Relaxed surfaces of AgMg2AlSe4 (I-42m)

Miller indices refer to the conventional cell with roughly a = 6.0 Å, c = 11.4 Å. A slab's termination, or an adsorbate's site, needn't be the most stable one. Unless it was free, the lattice is the bulk crystal's, which may come from another functional.

A (001) slab with Ag2Al2Se8 beyond the crystal's formula (Ag6Al6Mg8Se24), relaxed in r2SCAN+rVV10:
44
Lattice="8.4457 0 0 0 8.4457 0 0 0 28.4523" pbc="T T F"
Se 6.431 0.911 7.307
Se 6.238 3.312 7.307
Se 2.012 0.911 7.397
Se 2.211 3.312 7.397
Al 8.411 0.555 8.691
Al 4.257 3.668 8.691
Ag 8.412 4.234 8.672
Ag 4.257 8.434 8.672
Se 4.271 5.944 9.615
Se 8.398 6.725 9.615
Se 4.276 2.061 10.399
Se 8.393 2.162 10.399
Mg 2.111 6.334 11.036
Mg 6.334 6.334 11.207
Mg 2.111 2.111 11.682
Mg 6.334 2.111 11.849
Se 1.993 4.407 12.746
Se 2.23 8.261 12.746
Se 6.539 4.404 12.961
Se 6.13 8.265 12.961
Ag 4.193 4.252 14.226
Al 0.136 4.359 14.226
Al 4.087 8.31 14.226
Ag 0.03 8.416 14.226
Se 4.042 1.907 15.492
Se 0.181 2.316 15.492
Se 0.185 6.216 15.706
Se 4.038 6.453 15.706
Mg 6.334 2.111 16.604
Mg 6.334 6.334 16.77
Mg 2.111 2.111 17.245
Mg 2.111 6.334 17.416
Se 6.284 0.053 18.054
Se 6.385 4.17 18.054
Se 1.721 0.048 18.838
Se 2.502 4.175 18.838
Ag 4.212 0.034 19.781
Al 7.891 0.035 19.762
Ag 0.011 4.189 19.781
Al 4.778 4.188 19.762
Se 7.535 2.015 21.145
Se 5.134 2.208 21.145
Se 5.133 6.235 21.055
Se 7.535 6.434 21.055

A (001) slab with Mg4Se10 beyond the crystal's formula (Ag2Al2Mg8Se18), relaxed in r2SCAN+rVV10:
30
Lattice="5.972 0 0 0 11.9441 0 0 0 28.4523" pbc="T T F"
Se 0.092 5.973 8.782
Se 0.983 0.811 9.961
Se 4.689 4.519 10.043
Se 1.468 7.422 10.046
Se 5.171 11.131 9.963
Mg 3.077 0.003 11.373
Mg 0.128 2.824 11.389
Mg 3.081 5.971 11.412
Mg 0.058 9.118 11.392
Se 1.679 4.332 12.807
Se 4.481 7.608 12.809
Se 4.412 1.607 12.862
Se 1.75 10.335 12.859
Ag 0.098 0 14.226
Al 3.081 3.02 14.226
Ag 0.099 5.972 14.226
Al 3.081 8.924 14.226
Se 1.75 1.609 15.593
Se 4.481 4.336 15.643
Se 1.679 7.612 15.646
Se 4.412 10.337 15.59
Mg 3.081 5.973 17.04
Mg 0.058 2.826 17.061
Mg 0.128 9.12 17.063
Mg 3.077 11.941 17.079
Se 1.468 4.522 18.407
Se 4.689 7.425 18.41
Se 5.171 0.814 18.489
Se 0.983 11.133 18.492
Se 0.092 5.971 19.671

A (001) slab with Mg2Se4 beyond the crystal's formula (Ag2Al2Mg6Se12), relaxed in r2SCAN+rVV10:
22
Lattice="5.972 0 0 0 5.972 0 0 0 28.5659" pbc="T T F"
Se 5.117 0.855 7.266
Se 0.855 5.117 7.266
Mg 2.986 0 8.618
Mg 0 2.986 8.618
Se 1.651 1.651 10.06
Se 4.321 4.321 10.06
Ag 0 0 11.366
Al 2.986 2.986 11.499
Se 4.384 1.589 12.837
Se 1.589 4.384 12.837
Mg 2.986 0 14.283
Mg 0 2.986 14.283
Se 1.397 1.397 15.729
Se 4.575 4.575 15.729
Al 0 0 17.067
Ag 2.986 2.986 17.199
Se 4.637 1.335 18.506
Se 1.335 4.637 18.506
Mg 2.986 0 19.948
Mg 0 2.986 19.948
Se 2.131 2.131 21.3
Se 3.841 3.841 21.3

A (001) slab with Ag4Mg4Se10 beyond the crystal's formula (Ag6Al2Mg8Se18), relaxed in r2SCAN+rVV10:
34
Lattice="5.972 0 0 0 11.9441 0 0 0 28.4523" pbc="T T F"
Se 0.086 5.969 8.824
Ag 3.049 3.053 9.519
Ag 3.087 8.889 9.515
Se 1.367 1.275 9.644
Se 4.768 10.667 9.642
Se 4.807 4.612 10.324
Se 1.33 7.33 10.325
Mg 3.067 11.942 11.051
Mg 0.302 2.665 11.408
Mg 5.833 9.277 11.408
Mg 3.07 5.973 11.689
Se 4.406 1.511 12.758
Se 1.728 10.43 12.759
Se 1.661 4.262 12.918
Se 4.475 7.684 12.923
Ag 0.083 0 14.226
Al 3.067 2.84 14.224
Ag 0.083 5.972 14.226
Al 3.067 9.104 14.228
Se 4.475 4.26 15.529
Se 1.661 7.683 15.534
Se 1.728 1.514 15.693
Se 4.406 10.433 15.694
Mg 3.07 5.971 16.763
Mg 5.833 2.667 17.045
Mg 0.302 9.279 17.045
Mg 3.067 0.002 17.401
Se 1.33 4.614 18.127
Se 4.807 7.332 18.128
Se 4.768 1.277 18.81
Se 1.367 10.669 18.809
Ag 3.087 3.055 18.937
Ag 3.049 8.891 18.934
Se 0.086 5.975 19.629

A (001) slab with Ag2Mg2Se4 beyond the crystal's formula (Ag6Al4Mg10Se20, net moment 2 μB), relaxed in r2SCAN+rVV10:
40
Lattice="5.972 0 0 0 11.9441 0 0 0 31.3309" pbc="T T F"
Se 4.728 1.34 8.333
Se 1.244 10.604 8.333
Mg 2.986 0 9.487
Al 0 0 9.845
Ag 4.547 3.217 9.905
Ag 1.425 8.727 9.905
Se 1.472 1.357 11.243
Se 4.5 10.587 11.243
Se 4.884 4.972 11.573
Se 1.088 6.972 11.573
Mg 0.035 3.013 12.77
Mg 5.937 8.931 12.77
Mg 2.986 0 12.858
Mg 2.986 5.972 12.946
Se 4.396 1.601 14.241
Se 1.576 10.344 14.241
Se 1.61 4.305 14.319
Se 4.362 7.639 14.319
Ag 0 0 15.665
Al 2.986 2.928 15.665
Ag 0 5.972 15.665
Al 2.986 9.016 15.665
Se 4.362 4.305 17.012
Se 1.61 7.639 17.012
Se 1.576 1.601 17.09
Se 4.396 10.344 17.09
Mg 2.986 5.972 18.385
Mg 2.986 0 18.473
Mg 5.937 3.013 18.561
Mg 0.035 8.931 18.561
Se 1.088 4.972 19.758
Se 4.884 6.972 19.758
Se 4.5 1.357 20.088
Se 1.472 10.587 20.088
Ag 1.425 3.217 21.426
Ag 4.547 8.727 21.426
Al 0 0 21.486
Mg 2.986 0 21.844
Se 1.244 1.34 22.998
Se 4.728 10.604 22.998
